Relaxed crystal structures

MnSn3 (P-1), relaxed in r2SCAN:
{"group": "P-1", "cell": {"a": 5.537, "b": 5.523, "c": 7.1, "alpha": 91.38, "beta": 69.17, "gamma": 74.23}, "sites": [["Mn", "2i", 0.0305, 0.1115, 0.1685], ["Sn", "2i", 0.0783, 0.3573, 0.7905], ["Sn", "2i", 0.2905, 0.7795, 0.4115], ["Sn", "2i", 0.5016, 0.8003, 0.8164]]}

V3Mn (R-3m), relaxed in r2SCAN:
{"group": "R-3m", "cell": {"a": 4.079, "c": 10.796}, "sites": [["V", "3a", 0, 0, 0], ["V", "6c", 0, 0, 0.25], ["Mn", "3b", 0, 0, 0.5]]}

MnB3 (C2/m), relaxed in r2SCAN:
{"group": "C2/m", "cell": {"a": 7.118, "b": 2.849, "c": 5.857, "beta": 90.36}, "sites": [["Mn", "4i", 0.2892, 0, 0.7964], ["B", "4i", 0.0067, 0, 0.7131], ["B", "4i", 0.4281, 0, 0.1206], ["B", "4i", 0.1782, 0, 0.4729]]}

MnBe3 (Pmmn), relaxed in r2SCAN:
{"group": "Pmmn", "origin": 2, "cell": {"a": 3.603, "b": 4.554, "c": 4.394}, "sites": [["Mn", "2a", 0.25, 0.25, 0.1186], ["Be", "2b", 0.25, 0.75, 0.2257], ["Be", "4e", 0.25, 0.0096, 0.6407]]}

MnBe3 (I4/mmm), relaxed in r2SCAN:
{"group": "I4/mmm", "cell": {"a": 3.191, "c": 19.804}, "sites": [["Mn", "2a", 0, 0, 0], ["Mn", "4e", 0, 0, 0.1595], ["Be", "2b", 0, 0, 0.5], ["Be", "4d", 0, 0.5, 0.25], ["Be", "4e", 0, 0, 0.3301], ["Be", "8g", 0, 0.5, 0.0809]]}

MnBe3 (P-4m2), relaxed in r2SCAN:
{"group": "P-4m2", "cell": {"a": 4.23, "c": 5.977}, "sites": [["Be", "1a", 0, 0, 0], ["Mn", "1c", 0.5, 0.5, 0.5], ["Mn", "2g", 0, 0.5, 0.2474], ["Be", "4j", 0.2519, 0, 0.3755], ["Be", "4k", 0.2537, 0.5, 0.8753]]}

MnBe3 (R-3m), relaxed in r2SCAN:
{"group": "R-3m", "cell": {"a": 4.279, "c": 21.021}, "sites": [["Mn", "3a", 0, 0, 0], ["Mn", "6c", 0, 0, 0.1468], ["Be", "3b", 0, 0, 0.5], ["Be", "6c", 0, 0, 0.333], ["Be", "18h", 0.5, 0.5, 0.0827]]}

MnBe3 (Pmm2), relaxed in r2SCAN:
{"group": "Pmm2", "cell": {"a": 4.273, "b": 6.913, "c": 7.338}, "sites": [["Mn", "2g", 0, 0.1871, 0], ["Mn", "2g", 0, 0.3105, 0.334], ["Mn", "2h", 0.5, 0.3114, 0.8308], ["Be", "1a", 0, 0, 0.4949], ["Be", "1b", 0, 0.5, 0.834], ["Be", "1c", 0.5, 0, 0.997], ["Be", "1d", 0.5, 0.5, 0.3343], ["Be", "2e", 0.2455, 0, 0.2529], ["Be", "2e", 0.2529, 0, 0.7477], ["Be", "2f", 0.2468, 0.5, 0.0836], ["Be", "2f", 0.2505, 0.5, 0.5802], ["Be", "2g", 0, 0.2484, 0.665], ["Be", "2h", 0.5, 0.201, 0.496], ["Be", "2h", 0.5, 0.2489, 0.1677]]}
